Relaxed structures: R-3m PtCoO2(11-20) on Fm-3m TiC(100)

2 cells of PtCoO2(11-20) on 6 of TiC(100), with [1-10-1] along [011]; the film is strained by +1.3% and −4.3% in the plane and +1.4% along its normal. The learned potential PET-MAD placed the film on the substrate, for up to three pairs of terminations. DFT then relaxed up to 6 Å on each side of the interface, with the rest of the substrate held and the rest of the film rigid, and the same atoms of each slab alone.

The interface (36 C, 18 Co, 36 O, 18 Pt and 36 Ti atoms), relaxed in r2SCAN+rVV10:
144
Lattice="-6.1178 0 0 -3.0589 -9.1767 0 0 0 38.4" pbc="T T F"
C -6.119 -6.118 7.143
C -3.06 -6.118 7.143
C -6.119 -3.059 7.143
C -3.06 -3.059 7.143
C -3.06 0 7.143
C -0.001 0 7.143
Ti -7.649 -7.647 7.244
Ti -4.59 -7.647 7.244
Ti -4.59 -4.588 7.244
Ti -1.531 -4.588 7.244
Ti -4.59 -1.529 7.244
Ti -1.531 -1.529 7.244
Ti -6.119 -9.175 9.333
Ti -3.06 -9.175 9.333
C -7.649 -7.648 9.316
C -4.59 -7.648 9.316
Ti -6.119 -6.116 9.333
Ti -3.06 -6.116 9.333
C -4.59 -4.589 9.316
C -1.531 -4.589 9.316
Ti -6.119 -3.057 9.333
Ti -3.06 -3.057 9.333
C -4.59 -1.53 9.316
C -1.531 -1.53 9.316
Ti -7.648 -7.645 11.477
Ti -4.589 -7.645 11.477
C -6.118 -6.119 11.469
C -3.059 -6.119 11.469
Ti -4.589 -4.586 11.477
Ti -1.531 -4.586 11.477
C -6.118 -3.06 11.469
C -3.059 -3.06 11.469
Ti -4.589 -1.527 11.477
Ti -1.53 -1.527 11.477
C -3.059 -0.001 11.469
C 0 -0.001 11.469
C -7.649 -7.658 13.648
Ti -6.123 -6.127 13.625
Ti -3.06 -6.13 13.623
C -4.594 -4.59 13.62
C -1.541 -4.59 13.634
Ti -3.062 -3.053 13.63
Ti -6.123 -3.047 13.626
C -4.59 -1.526 13.649
Ti -6.112 -0.001 13.639
Ti -3.062 -0.003 13.639
C -4.589 -7.653 13.654
C -1.527 -1.524 13.654
Ti -4.606 -4.596 15.72
Ti -1.559 -4.597 15.746
Ti -7.627 -7.655 15.804
Ti -4.596 -7.667 15.782
C -6.137 -6.125 15.758
C -3.063 -6.143 15.794
C -6.139 -3.055 15.787
C -3.058 -3.053 15.787
Ti -4.576 -1.531 15.804
Ti -1.526 -1.507 15.796
C -3.05 -0.008 15.828
C -9.159 -9.17 15.857
C -4.626 -4.621 17.782
Ti -6.164 -3.1 17.836
Ti -3.123 -6.133 17.869
Ti -6.116 -6.026 17.854
C -1.627 -4.574 17.936
Ti -3.098 -3.115 17.875
C -4.57 -1.665 18.018
Ti -6.002 -0.009 17.999
Ti -2.989 -0.011 18.009
C -7.593 -7.636 18.111
C -4.644 -7.583 18.102
C -1.491 -1.537 18.069
Co -6.256 -7.308 19.861
O -6.477 -5.452 19.881
Co -4.671 -2.35 19.861
O -6.037 -9.112 20.028
Pt -2.256 -4.809 20.01
O -4.125 -4.164 20.105
O -5.284 -0.631 20.087
Pt -1.092 -0.368 20.205
Co -5.417 -4.843 21.311
O -7.431 -7.592 21.373
Pt -3.218 -7.138 21.412
O -5.113 -6.707 21.368
O -5.889 -3.025 21.372
Co -4.072 -0.252 21.439
Pt -1.698 -2.578 21.522
O -3.615 -2.053 21.479
O -5.928 -8.958 22.843
Co -6.279 -7.132 22.79
O -6.638 -5.312 22.756
Pt -2.445 -4.858 22.799
O -4.365 -4.375 22.816
Co -4.776 -2.557 22.825
O -5.173 -0.725 22.881
Pt -0.954 -0.236 22.9
O -7.436 -7.595 24.238
Pt -3.228 -7.118 24.246
O -5.148 -6.669 24.239
Co -5.528 -4.851 24.226
O -5.919 -3.033 24.254
Pt -1.714 -2.565 24.276
O -3.626 -2.082 24.259
Co -4.007 -0.252 24.257
O -5.92 -8.977 25.671
Co -6.298 -7.141 25.671
O -6.678 -5.306 25.671
Pt -2.475 -4.845 25.672
O -4.391 -4.388 25.671
Co -4.768 -2.553 25.671
O -5.148 -0.717 25.671
Pt -0.945 -0.257 25.672
O -7.443 -7.608 27.083
Pt -3.24 -7.141 27.059
O -5.155 -6.673 27.083
Co -5.534 -4.847 27.09
O -5.913 -3.02 27.083
Pt -1.711 -2.552 27.059
O -3.625 -2.084 27.083
Co -4.005 -0.259 27.09
Pt -2.478 -4.848 28.441
Pt -0.948 -0.26 28.441
O -5.921 -8.966 28.498
Co -6.298 -7.141 28.5
O -6.68 -5.316 28.496
O -4.392 -4.378 28.498
Co -4.769 -2.553 28.5
O -5.15 -0.728 28.496
O -7.464 -7.628 29.92
Pt -3.241 -7.141 29.927
O -5.136 -6.654 29.924
O -5.934 -3.039 29.92
Pt -1.711 -2.553 29.927
O -3.607 -2.066 29.924
Co -5.536 -4.847 29.975
Co -4.006 -0.259 29.975
Pt -2.477 -4.846 31.141
Pt -0.947 -0.258 31.141
O -5.876 -8.923 31.315
Co -6.304 -7.139 31.282
O -6.724 -5.356 31.317
O -4.346 -4.334 31.315
Co -4.775 -2.55 31.282
O -5.195 -0.767 31.317

The strained slab of R-3m PtCoO2(11-20) alone (18 Co, 36 O and 18 Pt atoms), relaxed in r2SCAN+rVV10:
72
Lattice="-6.1178 0 0 -3.0589 -9.1767 0 0 0 25.6" pbc="T T F"
O -5.909 -8.949 7.118
O -6.743 -5.386 7.119
O -4.38 -4.361 7.118
O -5.213 -0.797 7.119
Co -6.325 -7.167 7.178
Co -4.795 -2.579 7.178
Pt -2.502 -4.871 7.299
Pt -0.972 -0.283 7.299
O -7.483 -7.651 8.524
Pt -3.266 -7.166 8.498
O -5.166 -6.683 8.523
Co -5.561 -4.873 8.468
O -5.954 -3.062 8.524
Pt -1.736 -2.578 8.498
O -3.637 -2.095 8.523
Co -4.031 -0.284 8.468
O -5.943 -8.99 9.963
Co -6.325 -7.167 9.954
O -6.707 -5.344 9.964
Pt -2.501 -4.872 10.026
O -4.414 -4.402 9.963
Co -4.795 -2.579 9.954
O -5.178 -0.756 9.964
Pt -0.972 -0.283 10.026
O -7.471 -7.636 11.375
Pt -3.266 -7.166 11.373
O -5.179 -6.698 11.375
Co -5.561 -4.873 11.37
O -5.941 -3.048 11.375
Pt -1.736 -2.578 11.373
O -3.65 -2.11 11.375
Co -4.031 -0.284 11.37
O -5.947 -9.002 12.803
Co -6.325 -7.167 12.803
O -6.704 -5.331 12.803
Pt -2.502 -4.87 12.804
O -4.417 -4.414 12.803
Co -4.795 -2.579 12.803
O -5.175 -0.743 12.803
Pt -0.972 -0.282 12.804
O -7.469 -7.634 14.215
Pt -3.267 -7.166 14.191
O -5.181 -6.698 14.216
Co -5.561 -4.872 14.223
O -5.94 -3.045 14.215
Pt -1.737 -2.578 14.191
O -3.652 -2.11 14.216
Co -4.031 -0.284 14.223
O -5.948 -8.992 15.63
Co -6.325 -7.167 15.632
O -6.706 -5.342 15.628
Pt -2.504 -4.873 15.573
O -4.419 -4.404 15.63
Co -4.795 -2.578 15.632
O -5.177 -0.754 15.628
Pt -0.975 -0.285 15.573
O -7.49 -7.653 17.053
Pt -3.268 -7.167 17.06
O -5.163 -6.68 17.057
Co -5.562 -4.873 17.108
O -5.961 -3.065 17.053
Pt -1.738 -2.579 17.06
O -3.633 -2.092 17.057
Co -4.033 -0.284 17.108
Pt -2.503 -4.872 18.273
Pt -0.974 -0.283 18.273
O -5.903 -8.948 18.447
Co -6.331 -7.164 18.414
O -6.751 -5.381 18.449
O -4.373 -4.36 18.447
Co -4.801 -2.576 18.414
O -5.222 -0.793 18.449
